Relaxed structures from a DFT study of S substituting for Cu at the (211) twin boundary in θ-CuAl2

They can include metastable forms and reference structures, such as a clean host or a free molecule. Learned potentials proposed many of the starting structures, and made any amorphous part.

A periodic cell (Al96Cu47S), relaxed in r2SCAN with the first 24 atoms held:
144
Lattice="6.8402 -4.8015 0 1.689 9.603 0 0 0 28.1067" pbc="T T T"
Cu 1.464 2.077 0.713
Cu 2.308 6.878 0.713
Al 4.456 -0.753 1.02
Al 5.3 4.048 1.02
Al 5.98 -3.622 1.318
Al 6.825 1.18 1.318
Al 1.536 -0.371 1.495
Al 2.381 4.43 1.495
Al 3.8 1.877 1.702
Al 4.644 6.678 1.702
Cu 6.787 -1.255 1.821
Cu 7.631 3.546 1.821
Cu 1.587 2.341 26.371
Cu 2.431 7.142 26.371
Al 5.429 0.671 26.752
Al 6.273 5.473 26.752
Al 0.71 0.084 27.033
Al 1.554 4.885 27.033
Al 2.979 -1.721 27.088
Al 3.823 3.08 27.088
Al 6.177 -1.979 27.387
Al 7.022 2.823 27.387
Cu 3.087 0.707 27.653
Cu 3.932 5.509 27.653
Cu 6.165 5.083 3.05
Cu 5.323 0.28 3.052
Al 1.445 2.031 3.254
Al 2.288 6.832 3.255
Al 5.301 -2.206 3.695
Al 2.999 -0.602 3.669
Al 6.147 2.596 3.697
Al 3.844 4.198 3.668
Al 7.631 -0.112 3.999
Al 8.472 4.686 3.998
Cu 3.795 1.726 4.229
Cu 4.638 6.528 4.229
Cu 2.282 3.173 5.382
Cu 3.126 7.977 5.385
Al 5.284 0.176 5.591
Al 6.126 4.976 5.589
Al 6.79 -2.49 5.908
Al 7.63 2.313 5.909
Al 2.292 0.706 6.04
Al 3.133 5.507 6.037
Al 3.792 -1.945 6.33
Al 4.638 2.858 6.33
Cu 7.625 -0.165 6.539
Cu 8.467 4.634 6.541
Cu 5.282 -3.503 7.698
Cu 6.129 1.301 7.699
Al 2.27 3.076 7.925
Al 3.111 7.873 7.928
Al 6.109 -1.177 8.32
Al 3.782 0.429 8.259
Al 6.953 3.622 8.33
Al 4.62 5.23 8.255
Al 0.786 0.944 8.658
Al 1.632 5.739 8.664
Cu 3.769 -2.043 8.859
Cu 4.612 2.759 8.862
Cu 2.274 -0.605 10.052
Cu 3.119 4.196 10.059
Al 5.251 -3.579 10.225
Al 6.105 1.223 10.229
Al 0.777 3.321 10.509
Al 1.634 8.108 10.513
Al 3.146 1.719 10.698
Al 3.987 6.523 10.694
Al 4.6 -0.884 10.98
Al 5.451 3.911 10.979
Cu 0.769 0.838 11.197
Cu 1.619 5.631 11.217
Cu 6.071 -2.429 12.256
Cu 6.941 2.368 12.283
Al 2.231 -0.753 12.625
Al 3.08 4.037 12.624
Al 6.931 -0.177 12.902
Al 4.691 1.622 12.932
Al 7.811 4.636 12.907
Al 5.519 6.428 12.96
Al 1.466 1.905 13.275
Al 2.353 6.712 13.297
Cu 4.553 -0.808 13.532
Cu 5.434 4.001 13.522
Cu 6.191 -2.101 14.71
Cu 7.101 2.707 14.717
Al 3.216 0.684 14.964
Al 4.021 5.383 14.972
Al 1.784 3.607 15.26
Al 2.56 8.409 15.328
Al 6.969 5.146 15.435
Al 6.205 0.345 15.502
Al 3.815 -1.991 15.706
Al 4.74 2.8 15.671
Cu 0.912 1.261 15.798
Cu 1.76 6.043 15.862
Cu 2.413 -0.256 17.047
Al 6.243 -2.022 17.222
Al 7.093 2.824 17.281
Al 2.426 2.187 17.622
S 3.244 5.054 17.603
Al 4.727 0.635 17.69
Al 5.733 5.446 17.71
Al 0.09 0.187 18.036
Al 3.148 7.342 17.965
Al 7.611 0.105 18.061
Cu 4.735 3.13 18.235
Cu 3.918 -1.699 18.274
Cu 5.474 -3.11 19.457
Cu 6.267 1.668 19.459
Al 2.436 -0.111 19.673
Al 1 2.518 19.928
Al 3.37 4.709 19.969
Al 5.407 -0.663 20.117
Al 6.24 4.139 20.116
Al 1.698 7.323 20.127
Al 3.919 1.991 20.391
Al 4.811 6.868 20.442
Cu 0.082 0.199 20.626
Cu 0.922 4.961 20.63
Cu 2.404 3.48 21.843
Cu 3.265 8.342 21.835
Al 5.429 -3.084 22.035
Al 6.268 1.702 22.026
Al 3.928 -0.457 22.361
Al 1.584 1.181 22.424
Al 4.79 4.332 22.396
Al 2.431 5.973 22.459
Al 6.905 -0.964 22.765
Al 7.754 3.841 22.766
Cu 3.933 2.001 22.969
Cu 4.769 6.82 22.973
Cu 5.411 0.559 24.181
Cu 6.255 5.368 24.178
Al 2.425 3.519 24.352
Al 3.264 8.327 24.35
Al 6.895 -3.375 24.62
Al 7.735 1.428 24.622
Al 4.533 -1.765 24.823
Al 5.381 3.03 24.829
Al 3.086 0.825 25.097
Al 3.926 5.627 25.092
Cu 6.909 -0.898 25.318
Cu 7.751 3.903 25.317

A periodic cell (Al96Cu47S), relaxed in r2SCAN with the first 24 atoms held:
144
Lattice="6.8402 -4.8015 0 1.689 9.603 0 0 0 28.1067" pbc="T T T"
Cu 1.464 2.077 0.713
Cu 2.308 6.878 0.713
Al 4.456 -0.753 1.02
Al 5.3 4.048 1.02
Al 5.98 -3.622 1.318
Al 6.825 1.18 1.318
Al 1.536 -0.371 1.495
Al 2.381 4.43 1.495
Al 3.8 1.877 1.702
Al 4.644 6.678 1.702
Cu 6.787 -1.255 1.821
Cu 7.631 3.546 1.821
Cu 1.587 2.341 26.371
Cu 2.431 7.142 26.371
Al 5.429 0.671 26.752
Al 6.273 5.473 26.752
Al 0.71 0.084 27.033
Al 1.554 4.885 27.033
Al 2.979 -1.721 27.088
Al 3.823 3.08 27.088
Al 6.177 -1.979 27.387
Al 7.022 2.823 27.387
Cu 3.087 0.707 27.653
Cu 3.932 5.509 27.653
Cu 5.321 0.271 3.055
Cu 6.169 5.077 3.056
Al 1.444 2.022 3.249
Al 2.292 6.825 3.257
Al 5.304 -2.213 3.707
Al 2.996 -0.62 3.67
Al 6.147 2.588 3.699
Al 3.846 4.189 3.666
Al 7.635 -0.124 3.994
Al 8.476 4.679 4.013
Cu 3.795 1.71 4.231
Cu 4.643 6.518 4.237
Cu 2.283 3.154 5.375
Cu 3.124 7.957 5.396
Al 5.285 0.145 5.585
Al 6.131 4.974 5.606
Al 6.785 -2.515 5.926
Al 7.636 2.292 5.911
Al 2.283 0.684 6.031
Al 3.137 5.489 6.035
Al 4.649 2.838 6.316
Al 3.792 -1.97 6.358
Cu 7.633 -0.197 6.534
Cu 8.468 4.621 6.564
Cu 5.284 -3.525 7.749
Cu 6.141 1.261 7.681
Al 2.274 3.046 7.918
Al 3.121 7.861 7.949
Al 3.773 0.392 8.236
Al 4.63 5.211 8.249
Al 6.115 -1.196 8.33
Al 6.968 3.582 8.333
Al 0.779 0.927 8.7
Al 1.657 5.715 8.658
Cu 4.614 2.707 8.818
Cu 3.782 -2.054 8.913
Cu 3.146 4.18 10.042
Cu 2.276 -0.623 10.098
Al 6.165 1.171 10.205
Al 5.234 -3.6 10.321
Al 0.746 3.291 10.517
Al 1.646 8.097 10.519
Al 3.118 1.712 10.631
Al 3.996 6.481 10.713
Al 5.517 3.796 10.876
Al 4.627 -0.86 11.024
Cu 1.65 5.622 11.237
Cu 0.785 0.857 11.254
Cu 6.958 2.359 12.301
Cu 6.026 -2.482 12.392
Al 2.87 3.846 12.485
Al 2.235 -0.64 12.694
Al 4.734 1.6 12.8
Al 6.986 -0.197 12.924
Al 7.795 4.605 12.938
Al 5.425 6.642 12.992
Al 1.385 1.894 13.45
Al 2.302 6.785 13.356
Cu 4.579 -0.694 13.591
S 4.734 4.452 13.702
Cu 7.103 2.971 14.738
Cu 6.307 -1.884 14.82
Al 3.312 0.905 15.062
Al 4.074 5.954 15.348
Al 6.189 0.622 15.442
Al 1.751 3.762 15.398
Al 2.645 8.552 15.369
Al 7.214 5.358 15.621
Al 4.016 -1.688 15.809
Al 4.76 3.063 15.806
Cu 1.75 6.203 15.903
Cu 1.007 1.414 15.956
Cu 2.453 -0.154 17.142
Cu 3.233 4.639 17.169
Al 7.111 2.907 17.302
Al 6.308 -1.913 17.379
Al 4.784 0.684 17.712
Al 5.572 5.492 17.739
Al 2.431 2.319 17.828
Al 3.249 7.147 17.831
Al 0.119 0.197 18.08
Al 0.926 5.032 18.077
Cu 3.94 -1.638 18.325
Cu 4.767 3.162 18.33
Cu 5.435 -3.113 19.483
Cu 6.284 1.708 19.476
Al 2.441 -0.121 19.7
Al 3.259 4.679 19.705
Al 0.922 2.537 20.029
Al 1.762 7.332 20.031
Al 5.426 -0.633 20.12
Al 6.257 4.166 20.134
Al 3.931 2.007 20.436
Al 4.767 6.796 20.422
Cu 0.084 0.201 20.627
Cu 0.919 5.006 20.644
Cu 2.421 3.526 21.819
Cu 3.269 8.326 21.807
Al 5.431 -3.072 22.042
Al 6.271 1.734 22.044
Al 3.927 -0.44 22.358
Al 1.587 1.196 22.422
Al 4.764 4.362 22.372
Al 2.437 5.997 22.423
Al 6.912 -0.942 22.765
Al 7.763 3.862 22.764
Cu 3.925 2.028 22.973
Cu 4.774 6.832 22.967
Cu 5.407 0.571 24.176
Cu 6.256 5.375 24.177
Al 2.42 3.532 24.347
Al 3.264 8.329 24.34
Al 6.901 -3.371 24.613
Al 7.742 1.433 24.61
Al 4.535 -1.759 24.824
Al 5.379 3.043 24.826
Al 3.079 0.833 25.087
Al 3.926 5.632 25.088
Cu 6.908 -0.89 25.319
Cu 7.754 3.91 25.317

A slab (Al96Cu47S), relaxed in r2SCAN with the first 24 atoms held:
144
Lattice="6.8402 -4.8015 0 1.689 9.603 0 0 0 39.64" pbc="T T F"
Cu 1.571 2.317 17.955
Cu 2.416 7.118 17.955
Al 5.417 0.649 18.338
Al 6.262 5.45 18.338
Al 0.703 0.057 18.611
Al 1.547 4.858 18.611
Al 2.96 -1.743 18.666
Al 3.805 3.059 18.666
Al 6.166 -2.003 18.966
Al 7.01 2.799 18.966
Cu 3.075 0.682 19.226
Cu 3.92 5.484 19.226
Cu 1.445 2.041 20.403
Cu 2.289 6.843 20.403
Al 4.431 -0.789 20.708
Al 5.276 4.013 20.708
Al 5.963 -3.666 20.989
Al 6.808 1.135 20.989
Al 1.511 -0.405 21.178
Al 2.356 4.396 21.178
Al 3.778 1.839 21.382
Al 4.623 6.64 21.382
Cu 6.763 -1.296 21.505
Cu 7.607 3.505 21.505
Cu 6.272 -1.972 6.481
Cu 7.117 2.829 6.48
Al 3.359 1.129 6.887
Al 4.205 5.931 6.886
Al 6.204 0.478 6.986
Al 7.048 5.279 6.984
Al 1.707 3.536 7.056
Al 2.551 8.338 7.056
Al 4.052 -1.522 7.248
Al 4.896 3.279 7.247
Cu 0.912 1.221 7.475
Cu 1.757 6.023 7.473
Cu 2.39 -0.256 8.723
Cu 3.234 4.546 8.722
Al 6.267 -2.079 8.971
Al 7.111 2.722 8.97
Al 4.765 0.57 9.303
Al 5.609 5.372 9.302
Al 2.396 2.205 9.427
Al 3.241 7.006 9.426
Al 0.069 0.077 9.656
Al 0.914 4.879 9.656
Cu 3.916 -1.745 9.849
Cu 4.76 3.057 9.849
Cu 5.396 -3.217 11.073
Cu 6.24 1.585 11.073
Al 2.409 -0.235 11.271
Al 3.253 4.567 11.27
Al 0.891 2.428 11.593
Al 1.736 7.229 11.592
Al 5.387 -0.745 11.687
Al 6.231 4.057 11.687
Al 3.903 1.907 11.994
Al 4.747 6.707 11.993
Cu 0.053 0.097 12.218
Cu 0.898 4.899 12.219
Cu 2.397 3.429 13.383
Cu 3.242 8.23 13.384
Al 5.398 -3.16 13.617
Al 6.243 1.642 13.616
Al 3.896 -0.513 13.932
Al 4.739 4.288 13.932
Al 1.566 1.105 13.999
Al 2.41 5.907 14.001
Al 6.888 -1.026 14.345
Al 7.734 3.776 14.346
Cu 3.903 1.958 14.552
Cu 4.748 6.759 14.553
Cu 5.387 0.51 15.749
Cu 6.232 5.312 15.749
Al 2.401 3.474 15.913
Al 3.246 8.276 15.914
Al 6.88 -3.412 16.192
Al 7.722 1.39 16.194
Al 4.513 -1.813 16.406
Al 5.358 2.988 16.406
Al 3.059 0.782 16.674
Al 3.904 5.583 16.673
Cu 6.894 -0.93 16.895
Cu 7.739 3.872 16.896
Cu 5.306 0.254 22.74
Cu 6.15 5.054 22.739
Al 1.434 2.011 22.946
Al 2.28 6.809 22.945
Al 2.981 -0.622 23.348
Al 5.289 -2.234 23.385
Al 6.134 2.566 23.383
Al 3.826 4.183 23.354
Al 7.617 -0.129 23.692
Al 8.459 4.666 23.687
Cu 3.783 1.708 23.924
Cu 4.628 6.508 23.923
Cu 2.275 3.17 25.077
Cu 3.117 7.965 25.08
Al 5.28 0.166 25.291
Al 6.118 4.961 25.287
Al 6.775 -2.487 25.612
Al 7.622 2.305 25.61
Al 2.269 0.702 25.716
Al 3.125 5.498 25.742
Al 3.777 -1.96 26.022
Al 4.621 2.843 26.04
Cu 7.621 -0.166 26.246
Cu 8.459 4.637 26.23
Cu 5.266 -3.511 27.414
Cu 6.119 1.302 27.41
Al 3.101 7.911 27.642
Al 2.283 3.128 27.651
Al 3.767 0.467 27.933
Al 6.108 -1.171 28.029
Al 6.945 3.624 28.022
Al 4.603 5.249 27.979
Al 0.766 0.983 28.346
Al 1.622 5.763 28.395
Cu 3.771 -2.009 28.538
Cu 4.61 2.786 28.582
Cu 2.263 -0.515 29.723
Cu 3.13 4.256 29.851
Al 5.229 -3.539 29.98
Al 6.131 1.278 29.958
Al 0.768 3.401 30.208
Al 1.574 8.201 30.204
Al 3.131 1.752 30.346
Al 3.927 6.635 30.295
Al 4.608 -0.889 30.636
Al 5.428 3.903 30.743
Cu 0.71 0.934 30.894
Cu 1.589 5.724 30.984
Cu 6.857 2.461 32.132
Cu 6.058 -2.378 32.205
Al 2.369 -0.376 32.279
Al 3.467 4.767 32.41
Al 6.721 0.013 32.504
Al 7.517 4.759 32.496
Al 5.348 6.615 32.614
Al 4.502 1.678 32.658
Al 1.569 2.253 32.734
Al 2.423 7.227 32.785
Cu 4.545 -0.743 33.167
S 3.177 3.14 34.043

A slab (Al96Cu47S), relaxed in r2SCAN with the first 24 atoms held:
144
Lattice="6.8402 -4.8015 0 1.689 9.603 0 0 0 39.64" pbc="T T F"
Cu 1.571 2.317 17.955
Cu 2.416 7.118 17.955
Al 5.417 0.649 18.338
Al 6.262 5.45 18.338
Al 0.703 0.057 18.611
Al 1.547 4.858 18.611
Al 2.96 -1.743 18.666
Al 3.805 3.059 18.666
Al 6.166 -2.003 18.966
Al 7.01 2.799 18.966
Cu 3.075 0.682 19.226
Cu 3.92 5.484 19.226
Cu 1.445 2.041 20.403
Cu 2.289 6.843 20.403
Al 4.431 -0.789 20.708
Al 5.276 4.013 20.708
Al 5.963 -3.666 20.989
Al 6.808 1.135 20.989
Al 1.511 -0.405 21.178
Al 2.356 4.396 21.178
Al 3.778 1.839 21.382
Al 4.623 6.64 21.382
Cu 6.763 -1.296 21.505
Cu 7.607 3.505 21.505
S 3.537 2.617 5.48
Cu 6.339 -2.049 6.503
Cu 7.178 2.778 6.514
Al 3.281 0.818 6.801
Al 1.808 3.482 6.886
Al 4.233 5.947 6.946
Al 6.332 0.369 7.005
Al 7.072 5.237 7.01
Al 2.614 8.32 7.048
Al 4.969 3.326 7.212
Al 4.122 -1.613 7.262
Cu 1.813 5.993 7.493
Cu 0.908 1.171 7.558
Cu 3.248 4.498 8.7
Cu 2.39 -0.287 8.791
Al 6.276 -2.096 8.994
Al 7.149 2.702 8.986
Al 4.769 0.554 9.27
Al 5.621 5.352 9.337
Al 2.399 2.21 9.355
Al 3.25 6.962 9.453
Al 0.059 0.07 9.686
Al 0.933 4.866 9.653
Cu 4.77 3.023 9.813
Cu 3.926 -1.756 9.857
Cu 5.39 -3.218 11.101
Cu 6.236 1.565 11.056
Al 3.26 4.551 11.247
Al 2.42 -0.241 11.306
Al 0.903 2.419 11.572
Al 1.727 7.223 11.601
Al 5.389 -0.753 11.698
Al 6.229 4.036 11.694
Al 3.905 1.899 11.98
Al 4.743 6.691 12.001
Cu 0.057 0.096 12.225
Cu 0.896 4.894 12.217
Cu 2.397 3.422 13.365
Cu 3.234 8.218 13.387
Al 5.396 -3.161 13.626
Al 6.237 1.636 13.608
Al 3.89 -0.519 13.934
Al 4.738 4.28 13.931
Al 1.562 1.102 14.005
Al 2.401 5.895 14.007
Al 6.886 -1.023 14.341
Al 7.724 3.769 14.347
Cu 3.9 1.954 14.547
Cu 4.739 6.75 14.556
Cu 5.382 0.509 15.749
Cu 6.229 5.309 15.75
Al 2.401 3.473 15.906
Al 3.238 8.274 15.912
Al 6.877 -3.414 16.195
Al 7.719 1.388 16.195
Al 4.512 -1.819 16.406
Al 5.355 2.985 16.404
Al 3.056 0.781 16.671
Al 3.901 5.576 16.675
Cu 6.893 -0.931 16.891
Cu 7.736 3.869 16.897
Cu 5.307 0.254 22.738
Cu 6.151 5.054 22.74
Al 1.437 2.012 22.945
Al 2.281 6.812 22.946
Al 5.289 -2.233 23.383
Al 2.984 -0.618 23.351
Al 6.135 2.568 23.384
Al 3.825 4.187 23.353
Al 7.617 -0.128 23.693
Al 8.461 4.671 23.688
Cu 3.785 1.711 23.922
Cu 4.63 6.51 23.924
Cu 2.277 3.173 25.081
Cu 3.12 7.972 25.079
Al 5.28 0.169 25.291
Al 6.125 4.971 25.296
Al 6.775 -2.479 25.61
Al 7.625 2.317 25.618
Al 2.277 0.707 25.724
Al 3.128 5.508 25.741
Al 3.784 -1.957 26.03
Al 4.631 2.848 26.032
Cu 7.623 -0.159 26.248
Cu 8.467 4.651 26.235
Cu 5.282 -3.496 27.427
Cu 6.121 1.31 27.417
Al 2.295 3.128 27.645
Al 3.115 7.919 27.637
Al 3.782 0.453 27.923
Al 6.116 -1.165 28.041
Al 6.959 3.64 28.029
Al 4.618 5.265 27.973
Al 0.783 0.984 28.371
Al 1.633 5.776 28.372
Cu 3.78 -2.015 28.573
Cu 4.635 2.809 28.584
Cu 2.274 -0.54 29.747
Cu 3.144 4.27 29.819
Al 5.292 -3.533 29.999
Al 6.126 1.287 29.971
Al 3.092 1.76 30.228
Al 0.762 3.412 30.212
Al 1.601 8.213 30.206
Al 3.948 6.605 30.339
Al 4.633 -0.888 30.671
Al 5.454 3.938 30.791
Cu 0.778 0.943 30.948
Cu 1.591 5.751 30.911
Cu 6.161 -2.398 32.23
Cu 6.898 2.438 32.151
Al 2.388 -0.398 32.349
Al 3.381 4.613 32.436
Al 4.572 1.575 32.471
Al 7.618 4.727 32.514
Al 6.897 -0.037 32.586
Al 5.404 6.509 32.621
Al 1.876 2.401 32.662
Al 2.472 7.144 32.805
Cu 4.624 -0.794 33.155

A slab (Al96Cu47S), relaxed in r2SCAN with the first 24 atoms held:
144
Lattice="6.8402 -4.8015 0 1.689 9.603 0 0 0 39.64" pbc="T T F"
Cu 1.571 2.317 17.955
Cu 2.416 7.118 17.955
Al 5.417 0.649 18.338
Al 6.262 5.45 18.338
Al 0.703 0.057 18.611
Al 1.547 4.858 18.611
Al 2.96 -1.743 18.666
Al 3.805 3.059 18.666
Al 6.166 -2.003 18.966
Al 7.01 2.799 18.966
Cu 3.075 0.682 19.226
Cu 3.92 5.484 19.226
Cu 1.445 2.041 20.403
Cu 2.289 6.843 20.403
Al 4.431 -0.789 20.708
Al 5.276 4.013 20.708
Al 5.963 -3.666 20.989
Al 6.808 1.135 20.989
Al 1.511 -0.405 21.178
Al 2.356 4.396 21.178
Al 3.778 1.839 21.382
Al 4.623 6.64 21.382
Cu 6.763 -1.296 21.505
Cu 7.607 3.505 21.505
Cu 6.271 -1.975 6.478
Cu 7.115 2.826 6.479
Al 3.359 1.127 6.885
Al 4.204 5.929 6.887
Al 6.203 0.474 6.983
Al 7.047 5.277 6.983
Al 1.705 3.534 7.054
Al 2.55 8.335 7.055
Al 4.052 -1.524 7.246
Al 4.895 3.277 7.247
Cu 0.911 1.218 7.473
Cu 1.756 6.021 7.473
Cu 2.389 -0.259 8.721
Cu 3.233 4.543 8.72
Al 6.266 -2.082 8.969
Al 7.11 2.72 8.97
Al 4.765 0.568 9.301
Al 5.609 5.369 9.302
Al 2.396 2.202 9.425
Al 3.24 7.003 9.426
Al 0.068 0.075 9.655
Al 0.912 4.876 9.655
Cu 3.915 -1.747 9.848
Cu 4.76 3.054 9.848
Cu 5.396 -3.219 11.072
Cu 6.24 1.583 11.072
Al 2.408 -0.238 11.269
Al 3.253 4.564 11.269
Al 0.891 2.425 11.591
Al 1.736 7.227 11.592
Al 5.386 -0.747 11.687
Al 6.231 4.055 11.686
Al 3.902 1.904 11.992
Al 4.747 6.705 11.993
Cu 0.053 0.095 12.218
Cu 0.897 4.896 12.217
Cu 2.397 3.426 13.382
Cu 3.241 8.227 13.382
Al 5.398 -3.161 13.615
Al 6.243 1.64 13.615
Al 3.895 -0.515 13.932
Al 4.74 4.287 13.931
Al 1.565 1.102 14
Al 2.41 5.904 14
Al 6.888 -1.027 14.344
Al 7.733 3.774 14.345
Cu 3.903 1.956 14.552
Cu 4.747 6.758 14.553
Cu 5.387 0.509 15.749
Cu 6.231 5.311 15.749
Al 2.401 3.475 15.912
Al 3.245 8.275 15.912
Al 6.879 -3.413 16.192
Al 7.724 1.389 16.192
Al 4.514 -1.815 16.406
Al 5.357 2.986 16.406
Al 3.059 0.781 16.673
Al 3.904 5.583 16.674
Cu 6.894 -0.931 16.895
Cu 7.739 3.871 16.895
Cu 5.308 0.253 22.737
Cu 6.152 5.055 22.738
Al 1.438 2.011 22.95
Al 2.28 6.812 22.946
Al 5.288 -2.232 23.389
Al 2.985 -0.618 23.353
Al 6.134 2.568 23.385
Al 3.826 4.183 23.353
Al 7.618 -0.134 23.693
Al 8.46 4.671 23.688
Cu 3.787 1.711 23.922
Cu 4.627 6.507 23.919
Cu 2.281 3.171 25.085
Cu 3.117 7.971 25.075
Al 5.29 0.176 25.29
Al 6.125 4.967 25.289
Al 6.786 -2.486 25.61
Al 7.62 2.313 25.618
Al 2.287 0.703 25.73
Al 3.134 5.506 25.745
Al 3.786 -1.96 26.009
Al 4.636 2.85 26.037
Cu 7.626 -0.158 26.246
Cu 8.466 4.635 26.243
Cu 5.29 -3.502 27.407
Cu 6.129 1.306 27.43
Al 3.119 7.901 27.634
Al 2.291 3.131 27.659
Al 3.784 0.465 27.935
Al 6.125 -1.168 28.038
Al 4.627 5.264 27.983
Al 6.982 3.628 28.08
Al 0.795 0.969 28.357
Al 1.634 5.779 28.399
Cu 3.785 -2.015 28.524
Cu 4.631 2.807 28.582
Cu 2.298 -0.555 29.73
Cu 3.138 4.283 29.828
Al 5.281 -3.524 29.965
Al 6.165 1.338 30.011
Al 0.774 3.437 30.211
Al 3.11 1.769 30.275
Al 1.633 8.203 30.322
Al 3.992 6.595 30.363
Al 4.641 -0.874 30.626
Al 5.503 3.922 30.718
Cu 0.771 0.936 30.888
Cu 1.598 5.793 30.975
Cu 6.153 -2.331 32.126
Al 2.345 -0.531 32.288
Al 3.329 4.519 32.431
Al 6.853 0.018 32.517
Al 4.526 1.663 32.57
Al 7.777 4.876 32.597
Al 5.47 6.441 32.592
Al 1.771 2.317 32.683
Al 2.236 7.13 32.903
Cu 4.613 -0.742 33.113
Cu 5.581 3.838 33.179
S 7.568 3.409 34.311
